Relaxed point defects in TeCd2I2 (I-4m2)

Each is one defect in a periodic cell, named by the atoms that it adds and removes. Nearby atoms may have rearranged, and its site needn't be the most stable one. Unless it was free, the lattice is the bulk crystal's, which may come from another functional.

One Te vacancy (Cd20I20Te9, charge +2), relaxed in r2SCAN+rVV10:
49
Lattice="6.7574 2.2525 9.5135 6.7574 -6.7574 -9.5135 4.5049 13.5148 0" pbc="T T T"
Cd 6.742 -3.811 -7.364
Cd 11.269 3.813 -7.347
I 9.002 -0.019 -6.181
I 9.05 -4.632 -6.103
I 8.97 4.592 -6.062
I 8.976 8.852 -6.077
I 11.369 -2.199 -3.45
I 6.66 2.224 -3.38
I 11.26 2.267 -3.393
I 6.694 6.77 -3.381
I 6.757 -2.256 -3.335
I 11.32 6.8 -3.342
Cd 10.583 -4.488 -2.153
Cd 2.94 0.029 -2.169
Cd 11.206 0.021 -1.691
Cd 6.804 4.496 -1.714
Cd 11.224 4.519 -1.692
Cd 6.829 9.004 -1.683
Cd 6.786 0.019 -1.633
Cd 11.247 9.02 -1.6
Te 13.52 0.012 -0.071
Te 4.508 9.017 -0.065
Te 9.025 0.042 0.014
Te 4.545 4.5 -0.041
Te 9.005 4.513 -0.004
Te 13.479 4.524 -0.026
Te 8.997 8.968 0.032
Te 4.508 -0.003 0.052
Te 13.528 9.02 0.069
Cd 13.515 2.286 1.621
Cd 4.492 6.736 1.612
Cd 9.011 -2.172 1.672
Cd 4.529 2.32 1.653
Cd 9.025 2.3 1.684
Cd 9.007 6.717 1.706
Cd 13.503 6.7 1.687
Cd 9.014 11.199 1.666
I 6.755 2.209 3.357
I 11.285 2.15 3.366
I 11.265 6.75 3.384
I 6.719 6.842 3.351
I 11.263 11.212 3.359
I 6.8 11.4 3.434
I 8.892 -0.025 6.083
I 8.856 4.557 6.063
I 8.994 9.022 6.134
I 9.162 13.487 6.103
Cd 9.081 6.776 7.828
Cd 8.949 11.25 7.848

One Te vacancy (Cd20I20Te9, charge -2), relaxed in r2SCAN+rVV10:
49
Lattice="6.7574 2.2525 9.5135 6.7574 -6.7574 -9.5135 4.5049 13.5148 0" pbc="T T T"
Cd 7.248 -5.176 -8.562
Cd 10.752 5.051 -8.371
I 9.353 8.705 -6.702
I 9.035 -4.462 -6.255
I 9.025 -0.062 -6.074
I 8.932 4.398 -6.127
I 6.774 -2.281 -3.386
I 6.856 2.321 -3.376
I 11.181 6.689 -3.393
I 11.283 2.147 -3.301
I 6.744 6.919 -3.343
I 11.554 -2.627 -2.823
Cd 6.828 0.023 -1.707
Cd 11.31 4.458 -1.65
Cd 6.746 4.606 -1.688
Cd 11.249 8.957 -1.685
Cd 11.417 -0.096 -1.528
Cd 6.618 9.143 -1.54
Cd 1.781 0.496 -1.162
Cd 16.325 8.567 -0.94
Te 4.529 0.084 -0.168
Te 4.492 4.51 -0.052
Te 13.503 8.906 -0.078
Te 9.052 -0.022 0
Te 9.011 4.515 -0.018
Te 8.985 9.054 -0.015
Te 13.632 -0.082 0.124
Te 13.512 4.481 0.055
Te 4.424 9.064 0.147
Cd 8.972 11.414 1.547
Cd 4.551 2.213 1.623
Cd 9.009 2.244 1.648
Cd 4.465 6.729 1.644
Cd 8.969 6.792 1.629
Cd 13.55 11.141 1.567
Cd 13.538 2.201 1.687
Cd 13.44 6.785 1.71
I 6.447 11.567 2.872
I 11.258 11.301 3.278
I 11.248 2.206 3.386
I 6.78 2.314 3.37
I 6.729 6.742 3.361
I 11.172 6.725 3.394
I 9.108 4.58 6.125
I 8.96 9.102 6.089
I 8.895 13.545 6.248
I 8.699 0.346 6.583
Cd 8.943 6.842 7.791
Cd 9.045 11.285 7.887

One Te vacancy (Cd20I20Te9, charge +1, atomic moments summing to 0.6 μB), relaxed in r2SCAN+rVV10:
49
Lattice="6.7574 2.2525 9.5135 6.7574 -6.7574 -9.5135 4.5049 13.5148 0" pbc="T T T"
Cd 6.758 -3.728 -7.268
Cd 11.262 3.776 -7.257
I 9.007 -0.012 -6.184
I 9.096 -4.615 -6.076
I 8.964 8.863 -6.061
I 8.929 4.623 -6.032
I 11.378 -2.167 -3.476
I 6.661 2.191 -3.38
I 11.226 2.295 -3.4
I 6.688 6.72 -3.392
I 6.753 -2.266 -3.332
I 11.305 6.804 -3.341
Cd 2.975 -0.001 -2.254
Cd 10.557 -4.489 -2.225
Cd 11.23 0.033 -1.698
Cd 6.792 4.465 -1.712
Cd 11.234 4.531 -1.677
Cd 6.795 8.965 -1.698
Cd 6.766 -0.004 -1.608
Cd 11.254 9.014 -1.576
Te 13.532 -0.004 -0.068
Te 4.496 9.054 -0.06
Te 4.476 -0.014 0.043
Te 9.036 0.032 0.007
Te 4.541 4.491 -0.031
Te 9.002 4.518 -0.004
Te 13.491 4.54 -0.018
Te 8.978 8.988 0.023
Te 13.551 9.03 0.061
Cd 13.524 2.277 1.603
Cd 4.488 6.763 1.583
Cd 9.012 -2.181 1.685
Cd 4.559 2.293 1.663
Cd 9.04 2.293 1.673
Cd 9.002 6.737 1.694
Cd 13.488 6.726 1.704
Cd 9.02 11.208 1.691
I 6.71 6.876 3.33
I 6.792 2.234 3.37
I 11.296 2.164 3.363
I 11.237 6.74 3.398
I 11.273 11.23 3.377
I 6.821 11.423 3.463
I 8.899 -0.086 6.043
I 8.825 4.561 6.046
I 8.982 8.998 6.106
I 9.175 13.458 6.083
Cd 9.084 6.762 7.812
Cd 8.958 11.225 7.829

One Te vacancy (Cd20I20Te9, charge -1, atomic moments summing to 0.5 μB), relaxed in r2SCAN+rVV10:
49
Lattice="6.7574 2.2525 9.5135 6.7574 -6.7574 -9.5135 4.5049 13.5148 0" pbc="T T T"
Cd 7.024 -5.22 -8.524
Cd 10.931 5.089 -8.338
I 9.288 8.754 -6.62
I 8.932 -4.562 -6.367
I 9.015 4.45 -6.217
I 9.019 -0.074 -6.082
I 6.768 -2.278 -3.381
I 6.823 2.346 -3.393
I 11.233 6.677 -3.388
I 6.76 6.917 -3.365
I 11.284 2.149 -3.334
I 11.504 -2.582 -2.904
Cd 6.722 0.042 -1.732
Cd 11.292 4.434 -1.657
Cd 6.757 4.62 -1.686
Cd 11.349 8.951 -1.698
Cd 11.342 -0.072 -1.559
Cd 6.694 9.123 -1.564
Cd 1.746 0.361 -1.169
Cd 16.381 8.744 -0.969
Te 4.443 0.119 -0.113
Te 8.971 -0.025 -0.029
Te 9.011 4.516 -0.007
Te 4.505 4.629 -0.019
Te 13.601 8.883 -0.041
Te 9.06 9.055 -0.033
Te 13.591 -0.179 0.072
Te 13.498 4.379 0.066
Te 4.449 9.164 0.089
Cd 8.993 2.232 1.643
Cd 4.543 2.317 1.614
Cd 8.992 6.801 1.635
Cd 13.521 11.157 1.569
Cd 9.001 11.395 1.551
Cd 13.519 2.084 1.711
Cd 13.45 6.697 1.692
Cd 4.483 6.87 1.684
I 6.506 11.505 2.938
I 11.255 11.3 3.299
I 11.226 2.152 3.387
I 6.752 2.306 3.369
I 11.2 6.709 3.402
I 6.755 6.774 3.372
I 8.98 9.086 6.093
I 9.059 4.525 6.219
I 8.984 13.616 6.36
I 8.734 0.325 6.537
Cd 8.976 6.844 7.819
Cd 9.007 11.257 7.891

One Cd vacancy (Cd19I20Te10, charge -1, atomic moments summing to 0.6 μB), relaxed in r2SCAN+rVV10:
49
Lattice="6.7574 2.2525 9.5135 6.7574 -6.7574 -9.5135 4.5049 13.5148 0" pbc="T T T"
Te 6.766 -6.304 -9.33
Cd 11.272 4.812 -7.873
I 8.921 -4.605 -6.337
I 9.078 8.917 -6.293
I 9.021 -0.05 -6.197
I 9.008 4.47 -6.191
I 6.697 -2.274 -3.437
I 11.155 -2.279 -3.389
I 6.774 2.281 -3.401
I 11.28 6.696 -3.392
I 6.757 6.828 -3.374
I 11.297 2.155 -3.303
Cd 6.776 -0.016 -1.73
Cd 11.295 4.465 -1.664
Cd 6.728 4.55 -1.694
Cd 11.299 8.992 -1.732
Cd 6.755 9.08 -1.665
Cd 11.385 -0.105 -1.568
Cd 2.173 0.127 -1.56
Cd 11.353 -4.417 -1.541
Te 9.001 -0.083 -0.037
Te 4.543 0.089 -0.039
Te 13.52 4.311 0.046
Te 9.005 4.485 -0.039
Te 4.499 4.57 -0.013
Te 9.041 9.038 -0.042
Te 13.493 8.958 0
Te 4.525 9.202 0.046
Te 13.498 -0.496 0.193
Cd 13.524 1.926 1.609
Cd 9.006 2.187 1.591
Cd 13.507 6.658 1.604
Cd 9.02 6.764 1.598
Cd 4.529 6.858 1.612
Cd 9.015 11.338 1.591
Cd 4.477 2.324 1.727
Cd 13.539 11.213 1.739
I 11.263 2.191 3.305
I 6.803 2.275 3.349
I 11.257 6.717 3.331
I 6.781 6.774 3.332
I 6.773 11.259 3.328
I 11.205 11.241 3.366
I 9.064 4.559 6.144
I 8.95 0.123 6.216
I 8.988 8.995 6.245
I 9.023 13.582 6.248
Cd 9.021 11.295 7.897
Cd 8.864 6.734 7.978

One interstitial I atom (Cd20I21Te10, charge +1), loosely relaxed in r2SCAN+rVV10:
51
Lattice="6.7574 2.2525 9.5135 6.7574 -6.7574 -9.5135 4.5049 13.5148 0" pbc="T T T"
Cd 7.021 -4.456 -8.049
Cd 11.25 4.451 -7.79
I 9.073 -4.523 -6.149
I 9.059 -0.125 -6.092
I 8.994 4.27 -6.11
I 10.117 7.835 -4.704
I 11.267 -2.315 -3.362
I 11.221 2.133 -3.376
I 6.744 2.27 -3.395
I 6.571 6.729 -3.366
I 6.88 -2.212 -3.294
I 11.911 6.528 -2.806
Cd 11.332 -4.526 -1.651
Cd 2.283 -0.023 -1.654
Cd 6.751 0.082 -1.651
Cd 6.73 4.49 -1.675
Cd 6.735 8.987 -1.683
Cd 11.277 -0.107 -1.638
Cd 11.211 4.047 -1.38
Cd 11.35 9.201 -1.443
Te 13.587 0.076 -0.081
Te 4.52 -0.019 0.024
Te 9.009 0.06 0.002
Te 13.574 4.432 0.043
Te 4.516 4.479 0.02
Te 4.522 8.98 0.03
Te 8.989 8.969 -0.007
Te 4.539 13.453 0.045
Te 8.921 4.477 0.072
Te 13.642 8.96 0.115
Cd 13.227 11.278 1.544
Cd 4.577 2.237 1.682
Cd 13.579 2.209 1.747
Cd 4.53 6.729 1.684
Cd 13.485 6.665 1.729
Cd 9.023 6.755 1.706
Cd 8.942 11.232 1.663
Cd 8.993 2.251 1.767
I 11.193 -1.527 2.917
I 11.293 2.421 3.393
I 6.769 6.692 3.397
I 11.246 6.734 3.412
I 6.736 11.245 3.419
I 11.184 11.173 3.408
I 6.763 2.134 3.454
I 9.073 -0.022 6.147
I 8.958 9.019 6.102
I 8.982 4.475 6.159
I 9.134 13.49 6.176
Cd 9.1 6.771 7.786
Cd 9.055 11.217 7.853

One interstitial I atom (Cd20I21Te10, charge -1), loosely relaxed in r2SCAN+rVV10:
51
Lattice="6.7574 2.2525 9.5135 6.7574 -6.7574 -9.5135 4.5049 13.5148 0" pbc="T T T"
Cd 6.722 -4.463 -7.897
Cd 11.286 4.537 -7.876
I 8.995 -4.587 -6.191
I 9.038 8.412 -6.206
I 9.012 -0.144 -6.121
I 9.085 4.312 -6.149
I 6.741 -2.35 -3.396
I 11.387 2.258 -3.365
I 11.233 6.702 -3.36
I 11.3 -2.243 -3.348
I 6.82 6.699 -3.266
I 7.279 2.312 -2.998
Cd 11.222 -4.508 -1.661
Cd 6.753 -0.111 -1.677
Cd 2.226 0.042 -1.711
Cd 6.719 9.027 -1.675
Cd 11.354 0.024 -1.639
Cd 11.357 4.483 -1.62
Cd 11.329 8.946 -1.639
Cd 6.949 4.585 -1.378
Te 9.032 -0.111 -0.093
Te 4.482 0.036 -0.068
Te 13.676 4.493 -0.129
Te 8.992 9.051 -0.097
Te 4.515 4.541 -0.023
Te 13.54 8.837 0.041
Te 4.489 9.028 -0.018
Te 13.556 0.116 0.083
Te 9.221 4.534 0.232
Cd 9.006 2.116 1.649
Cd 4.49 2.279 1.618
Cd 13.592 11.172 1.592
Cd 9.078 11.272 1.59
Cd 4.452 6.784 1.653
Cd 9.051 6.888 1.73
Cd 13.349 2.428 1.867
Cd 13.392 6.55 1.856
I 11.061 1.008 3.173
I 11.155 8.019 3.16
I 11.333 11.858 3.197
I 6.739 2.472 3.309
I 12.011 4.496 3.348
I 6.732 6.809 3.34
I 6.819 11.235 3.308
I 9.043 13.594 6.039
I 9.028 4.557 6.109
I 8.991 9.019 6.145
I 8.873 0.006 6.169
Cd 9.078 11.336 7.71
Cd 8.981 6.785 7.864
Te 6.76 2.272 9.474

One interstitial Te atom (Cd20I20Te11, charge -2), relaxed in r2SCAN+rVV10:
51
Lattice="6.7574 2.2525 9.5135 6.7574 -6.7574 -9.5135 4.5049 13.5148 0" pbc="T T T"
Cd 6.786 -4.546 -7.986
Cd 11.006 4.3 -7.729
Te 8.702 2.183 -6.608
I 8.99 -5.208 -6.301
I 9.227 5.856 -6.234
I 9.273 -1.465 -6.077
I 11.083 2.078 -3.492
I 6.711 6.788 -3.42
I 11.272 6.963 -3.353
I 6.753 -2.285 -3.255
I 6.608 2.29 -3.315
I 11.524 -2.313 -3.135
Cd 11.126 4.488 -2.001
Cd 6.75 9.089 -1.777
Cd 2.255 0.065 -1.721
Cd 6.763 0.035 -1.645
Cd 11.39 0.043 -1.555
Cd 6.652 4.562 -1.64
Cd 15.804 8.9 -1.541
Cd 11.362 9.036 -1.462
Te 13.28 4.424 -0.325
Te 4.5 9.025 -0.162
Te 8.997 4.533 -0.124
Te 9.032 -0.007 -0.03
Te 4.5 0.054 -0.019
Te 4.469 4.698 0.038
Te 8.963 9.046 -0.032
Te 4.601 13.379 -0.003
Te 13.62 0.128 0.094
Te 13.589 8.837 0.156
Cd 9.067 2.299 1.577
Cd 4.419 2.395 1.603
Cd 8.988 6.759 1.603
Cd 13.581 11.211 1.614
Cd 8.917 11.305 1.637
Cd 13.859 2.438 1.822
Cd 13.813 6.396 1.775
Cd 4.113 7.034 1.872
I 11.321 -1.626 3.204
I 6.752 2.254 3.249
I 6.68 6.667 3.241
I 11.304 6.818 3.231
I 11.309 2.483 3.265
I 6.687 10.949 3.34
I 11.255 11.288 3.272
I 9.08 0.091 6.035
I 9.028 8.981 6.046
I 9.035 4.569 6.095
I 9.063 13.523 6.097
Cd 9.031 6.796 7.844
Cd 8.897 11.239 7.799

One interstitial Te atom (Cd20I20Te11, charge -1, atomic moments summing to 0.6 μB), loosely relaxed in r2SCAN+rVV10:
51
Lattice="6.7574 2.2525 9.5135 6.7574 -6.7574 -9.5135 4.5049 13.5148 0" pbc="T T T"
Cd 6.809 -4.445 -7.906
Cd 11.393 4.571 -7.946
Te 8.576 1.715 -6.555
I 9.184 5.27 -6.29
I 9.017 -5.042 -6.233
I 4.531 -4.209 -6.245
I 9.217 -1.327 -5.889
I 11.095 2.184 -3.487
I 11.126 6.954 -3.462
I 6.737 6.805 -3.386
I 6.607 2.348 -3.263
I 6.643 -2.281 -3.247
I 11.612 -2.34 -3.151
Cd 11.043 4.581 -1.985
Cd 2.332 0.099 -1.764
Cd 6.772 0.042 -1.655
Cd 6.789 9.1 -1.724
Cd 11.329 0.037 -1.648
Cd 6.643 4.615 -1.573
Cd 15.76 8.906 -1.548
Cd 11.347 8.999 -1.534
Te 13.301 4.545 -0.405
Te 0.109 0.067 -0.078
Te 8.99 4.536 -0.057
Te 4.534 9.079 -0.097
Te 9.04 -0.037 -0.039
Te 4.519 0.082 -0.004
Te 13.58 0.101 0.004
Te 9.01 9.033 0.003
Te 4.433 4.741 0.092
Te 13.553 8.788 0.124
Cd 13.517 2.433 1.549
Cd 9.002 2.255 1.578
Cd 4.457 2.407 1.609
Cd 13.563 11.164 1.568
Cd 9.036 11.32 1.628
Cd 8.986 6.768 1.663
Cd 13.722 6.313 1.775
Cd 4.156 7.042 1.894
I 6.742 2.287 3.286
I 11.233 2.308 3.281
I 6.684 6.734 3.302
I 11.319 6.742 3.291
I 11.314 11.288 3.307
I 6.805 11.083 3.361
I 9.063 0.084 6.069
I 9.076 4.608 6.07
I 9.058 9.044 6.066
I 9.101 13.552 6.087
Cd 9.061 6.829 7.815
Cd 8.996 11.301 7.802

One interstitial Cd atom (Cd21I20Te10, charge +2), loosely relaxed in r2SCAN+rVV10:
51
Lattice="6.7574 2.2525 9.5135 6.7574 -6.7574 -9.5135 4.5049 13.5148 0" pbc="T T T"
Cd 11.471 4.538 -7.97
Cd 6.763 -4.516 -7.805
I 9.019 4.672 -6.255
I 9.003 -0.175 -6.244
I 9.017 -4.471 -6.128
I 9.008 8.959 -6.127
Cd 9.015 2.254 -4.769
I 6.741 -2.252 -3.414
I 11.265 -2.266 -3.408
I 6.718 6.781 -3.401
I 11.264 6.778 -3.414
I 6.601 2.254 -3.272
I 11.426 2.257 -3.265
Cd 11.263 -4.534 -1.697
Cd 2.239 0.004 -1.702
Cd 6.783 9.049 -1.691
Cd 11.25 9.025 -1.685
Cd 11.276 -0.191 -1.562
Cd 6.76 4.694 -1.571
Cd 11.282 4.706 -1.565
Cd 6.729 -0.185 -1.548
Te 13.51 -4.459 -0.028
Te 4.454 -0.007 0.018
Te 9.011 0.019 0.024
Te 13.563 -0.033 0
Te 4.484 4.452 0.003
Te 9.019 4.5 0.031
Te 13.576 4.518 -0.003
Te 4.512 9.01 -0.025
Te 9.013 9.012 -0.005
Te 13.514 9.066 -0.035
Cd 13.314 2.24 1.566
Cd 4.694 6.74 1.558
Cd 13.33 6.813 1.557
Cd 4.53 2.215 1.711
Cd 8.982 2.257 1.717
Cd 9.013 6.786 1.676
Cd 9.043 11.252 1.679
Cd 13.509 11.276 1.697
I 6.758 2.227 3.413
I 11.246 2.208 3.412
I 6.774 6.709 3.407
I 11.253 6.725 3.407
I 11.269 11.234 3.391
I 6.779 11.252 3.398
I 8.991 0.014 6.116
I 9.056 4.517 6.124
I 8.947 9.022 6.116
I 8.993 13.522 6.098
Cd 9.028 6.777 7.798
Cd 9.051 11.288 7.781

One interstitial Cd atom (Cd21I20Te10, charge +1, atomic moments summing to 0.6 μB), relaxed in r2SCAN+rVV10:
51
Lattice="6.7574 2.2525 9.5135 6.7574 -6.7574 -9.5135 4.5049 13.5148 0" pbc="T T T"
Cd 11.424 4.558 -7.975
Cd 6.769 -4.548 -7.794
I 8.974 -0.418 -6.322
I 9.047 4.934 -6.328
I 9.002 -4.633 -6.084
I 9 9.086 -6.133
Cd 9.046 2.255 -4.792
I 11.218 -2.275 -3.429
I 6.713 -2.219 -3.417
I 6.756 6.766 -3.397
I 11.239 6.768 -3.376
I 6.42 2.249 -3.213
I 11.632 2.253 -3.136
Cd 11.259 -4.54 -1.714
Cd 2.271 0.014 -1.725
Cd 6.797 9.034 -1.692
Cd 11.243 9.05 -1.706
Cd 11.278 -0.188 -1.581
Cd 6.696 -0.128 -1.558
Cd 6.767 4.632 -1.591
Cd 11.34 4.663 -1.534
Te 13.503 9.098 -0.066
Te 13.556 -0.081 -0.004
Te 8.995 0.037 -0.003
Te 4.491 4.454 0.004
Te 9.031 4.524 0.024
Te 4.535 9.009 -0.015
Te 9.021 9.008 0.002
Te 4.438 -0.032 0.052
Te 13.622 4.554 0.056
Cd 13.361 2.216 1.546
Cd 4.613 6.735 1.593
Cd 13.408 6.872 1.597
Cd 4.494 2.225 1.714
Cd 8.97 2.274 1.692
Cd 9.006 6.782 1.7
Cd 9.01 11.226 1.707
Cd 13.506 11.303 1.675
I 6.745 2.233 3.407
I 11.245 2.267 3.369
I 6.746 6.739 3.408
I 11.269 6.756 3.4
I 6.744 11.213 3.411
I 11.269 11.23 3.389
I 8.999 0.003 6.111
I 8.955 4.514 6.09
I 9.069 9.005 6.12
I 9.001 13.495 6.095
Cd 9.028 6.748 7.805
Cd 9.062 11.263 7.804
Te 6.768 2.305 9.439

I in place of one Cd atom (Cd19I21Te10, charge +1), relaxed in r2SCAN+rVV10:
50
Lattice="6.7574 2.2525 9.5135 6.7574 -6.7574 -9.5135 4.5049 13.5148 0" pbc="T T T"
Cd 11.211 4.544 -7.827
I 8.96 4.571 -6.177
I 9.053 -0.079 -6.138
I 9.073 -4.529 -6.004
I 8.699 9.057 -5.851
I 11.163 2.322 -3.463
I 6.751 -2.224 -3.352
I 11.294 -2.221 -3.421
I 6.725 2.253 -3.374
I 11.259 6.79 -3.384
I 6.629 6.742 -3.347
Cd 11.082 -4.546 -1.874
Cd 11.133 0.063 -1.821
Cd 2.56 0.088 -1.738
Cd 6.812 4.485 -1.654
Cd 11.254 4.54 -1.708
Cd 6.809 8.988 -1.659
Cd 11.301 9.032 -1.671
Cd 6.813 0.016 -1.644
Te 13.541 0.141 -0.236
Te 9.058 -0.047 0.035
Te 13.51 4.396 -0.029
Te 9.054 4.512 0.007
Te 9.039 9.013 -0.012
Te 13.538 8.997 0.025
Te 4.518 9.081 -0.024
Te 4.599 0.107 0.083
Te 4.613 4.477 0.098
I 12.775 -2.264 1.114
Cd 9.06 2.252 1.643
Cd 13.474 6.676 1.61
Cd 4.522 6.821 1.632
Cd 8.923 11.288 1.603
Cd 9.015 6.772 1.667
Cd 13.362 11.231 1.741
Cd 13.54 2.255 1.778
Cd 4.489 2.294 1.911
I 6.697 11.305 3.336
I 11.284 2.132 3.4
I 6.887 2.21 3.412
I 11.27 6.698 3.363
I 6.757 6.789 3.354
I 11.104 11.196 3.396
I 8.935 4.529 6.082
I 8.906 13.412 6.083
I 8.849 0.038 6.22
I 8.851 8.949 6.191
Cd 9.309 6.693 7.811
Cd 9.033 11.247 7.842
Te 6.768 2.121 9.185

I in place of one Cd atom (Cd19I21Te10, charge -1), relaxed in r2SCAN+rVV10:
50
Lattice="6.7574 2.2525 9.5135 6.7574 -6.7574 -9.5135 4.5049 13.5148 0" pbc="T T T"
Cd 11.214 4.256 -7.934
I 7.843 -5.608 -7.57
I 9.007 0.176 -6.21
I 8.987 4.535 -6.226
I 8.87 8.999 -6.107
I 9.521 -4.016 -5.673
I 11.319 6.839 -3.473
I 6.728 -2.169 -3.405
I 6.717 2.267 -3.384
I 11.174 2.337 -3.38
I 6.753 6.699 -3.439
I 11.45 -2.034 -3.235
Cd 6.736 8.993 -1.8
Cd 11.05 -4.308 -1.653
Cd 2.235 -0.018 -1.742
Cd 6.669 4.517 -1.673
Cd 11.235 4.628 -1.725
Cd 11.208 9.067 -1.743
Cd 6.685 0.039 -1.634
Cd 11.37 0.246 -1.498
Te 8.975 4.544 -0.067
Te 4.503 8.817 -0.119
Te 8.95 9.005 -0.08
Te 8.965 0.03 -0.034
Te 4.438 0.055 0.024
Te 4.409 4.402 -0.046
Te 13.464 4.547 -0.03
Te 13.371 9.156 0.036
Te 13.41 -0.233 0.253
Cd 13.536 2.187 1.528
Cd 9.117 2.281 1.594
Cd 4.488 6.611 1.626
Cd 8.983 6.776 1.616
Cd 13.486 6.831 1.589
Cd 8.907 11.26 1.583
Cd 8.955 -2.1 1.805
Cd 4.635 2.273 1.77
I 11.323 2.4 3.321
I 6.738 6.683 3.33
I 11.231 6.806 3.318
I 6.685 11.002 3.315
I 6.944 2.235 3.388
I 11.073 11.281 3.373
I 9.139 0.009 6.071
I 9.004 4.558 6.181
I 8.907 8.963 6.174
I 9.127 13.597 6.257
Cd 8.948 11.259 7.825
Cd 8.724 6.767 7.987
Te 11.179 15.47 9.333

I in place of one Cd atom (Cd19I21Te10, charge -3), relaxed in r2SCAN+rVV10:
50
Lattice="6.7574 2.2525 9.5135 6.7574 -6.7574 -9.5135 4.5049 13.5148 0" pbc="T T T"
Cd 11.192 4.886 -8.265
I 8.305 -5.6 -6.995
I 9.016 4.621 -6.388
I 9.068 0.352 -6.115
I 8.79 8.887 -6.141
I 10.015 -3.332 -4.477
I 6.395 -2.122 -3.49
I 11.103 6.781 -3.469
I 6.992 2.341 -3.295
I 6.576 6.58 -3.288
I 11.309 2.357 -3.241
Cd 11.306 -4.799 -2.445
Cd 6.628 8.96 -1.767
Cd 11.268 9.108 -1.847
Cd 6.576 0.031 -1.671
Cd 11.134 4.648 -1.655
Cd 2.16 -0.033 -1.626
Cd 6.426 4.417 -1.418
Cd 11.523 0.332 -1.19
Te 13.168 -4.258 -0.491
Te 13.619 9.076 -0.385
Te 8.976 9.037 -0.223
Te 8.946 -0.059 -0.13
Te 4.379 9.071 -0.112
Te 8.88 4.473 -0.007
Te 13.434 4.527 -0.039
Te 4.426 0.144 0.065
Te 4.148 4.356 0.17
Te 13.448 -0.241 0.729
Cd 13.543 6.946 1.392
Cd 4.415 6.777 1.509
Cd 9.042 6.833 1.478
Cd 13.558 11.172 1.534
Cd 8.895 11.295 1.486
Cd 8.947 2.141 1.593
Cd 13.563 2.3 1.677
Cd 4.056 2.334 2.213
I 6.553 10.785 3.01
I 6.768 6.703 3.11
I 11.169 11.047 3.148
I 11.308 6.797 3.17
I 11.18 2.409 3.298
I 6.727 2.096 3.352
I 8.69 12.948 5.781
I 8.903 -0.024 6.093
I 8.925 8.637 6.245
I 9.706 4.449 6.275
I 5.97 5.351 6.48
Cd 8.9 10.989 7.776
Cd 8.362 6.389 7.998

I in place of one Cd atom (Cd19I21Te10, charge -2, atomic moments summing to 0.7 μB), loosely relaxed in r2SCAN+rVV10:
50
Lattice="6.7574 2.2525 9.5135 6.7574 -6.7574 -9.5135 4.5049 13.5148 0" pbc="T T T"
Cd 11.149 4.73 -8.202
I 8.583 -5.102 -6.759
I 8.981 4.505 -6.325
I 8.894 8.937 -6.206
I 9.036 0.14 -6.118
I 10.066 -3.429 -4.225
I 6.403 -2.187 -3.532
I 11.178 6.784 -3.484
I 6.843 2.314 -3.427
I 6.643 6.699 -3.441
I 11.208 2.367 -3.317
I 12.433 -1.556 -3.075
Cd 15.752 8.677 -2.016
Cd 6.669 0.016 -1.779
Cd 6.629 8.995 -1.792
Cd 11.237 9.09 -1.833
Cd 2.018 -0.051 -1.674
Cd 6.55 4.513 -1.653
Cd 11.166 4.638 -1.677
Cd 11.446 0.378 -1.292
Te 13.238 -4.239 -0.189
Te 8.945 9.009 -0.203
Te 13.498 9.005 -0.216
Te 8.925 -0.052 -0.117
Te 4.419 -0.039 -0.134
Te 8.881 4.472 -0.067
Te 4.42 9.001 -0.079
Te 4.319 4.467 0.009
Te 13.415 4.464 -0.008
Te 13.418 -0.278 0.528
Cd 9.007 6.79 1.479
Cd 13.474 6.827 1.512
Cd 8.916 11.239 1.519
Cd 4.324 2.163 1.639
Cd 8.912 2.172 1.577
Cd 4.463 6.75 1.6
Cd 13.561 11.194 1.586
Cd 13.519 2.196 1.663
I 6.588 11.061 3.113
I 6.792 6.817 3.181
I 11.22 6.757 3.235
I 11.174 11.107 3.185
I 6.657 2.207 3.284
I 11.147 2.362 3.286
I 8.862 -0.003 6.049
I 8.935 13.032 5.954
I 9.448 4.484 6.246
I 8.814 8.716 6.197
Cd 8.899 10.987 7.845
Cd 8.576 6.548 8.052

Te in place of one I atom (Cd20I19Te11, charge -1), loosely relaxed in r2SCAN+rVV10:
50
Lattice="6.7574 2.2525 9.5135 6.7574 -6.7574 -9.5135 4.5049 13.5148 0" pbc="T T T"
Te 11.249 6.761 -9.489
Cd 6.76 -4.514 -7.804
Cd 11.266 4.519 -7.805
I 8.968 4.471 -6.16
I 8.972 8.986 -6.155
I 9.035 -4.55 -6.13
I 9.01 -0.033 -6.141
Te 11.216 6.763 -3.672
I 11.266 -2.27 -3.32
I 6.751 -2.21 -3.341
I 11.261 2.224 -3.343
I 6.727 2.288 -3.333
I 6.676 6.777 -3.325
Cd 11.285 4.757 -1.913
Cd 11.263 8.775 -1.918
Cd 2.252 0.007 -1.629
Cd 6.774 0.012 -1.649
Cd 11.264 0.016 -1.639
Cd 6.837 4.536 -1.608
Cd 6.81 9.013 -1.598
Cd 15.7 9.004 -1.586
Te 4.512 0.018 0.02
Te 9.013 0.016 0.029
Te 13.524 -0.015 0.034
Te 4.53 4.527 0.004
Te 9.121 4.514 -0.027
Te 13.428 4.489 -0.023
Te 4.51 9.035 0.021
Te 9.104 9.02 -0.03
Te 13.406 9.01 -0.02
Cd 13.51 6.749 1.619
Cd 9.014 6.77 1.621
Cd 9.022 11.243 1.645
Cd 13.499 11.244 1.644
Cd 4.498 2.283 1.669
Cd 9.035 2.302 1.656
Cd 13.515 2.273 1.662
Cd 4.507 6.781 1.671
I 11.267 2.196 3.388
I 6.77 2.25 3.36
I 6.775 6.748 3.359
I 11.257 6.736 3.361
I 6.792 11.236 3.366
I 11.259 11.269 3.38
I 9.005 0.005 6.185
I 9.002 4.512 6.17
I 8.99 9.025 6.182
I 9.053 13.522 6.199
Cd 9.017 6.771 7.877
Cd 8.967 11.278 7.92
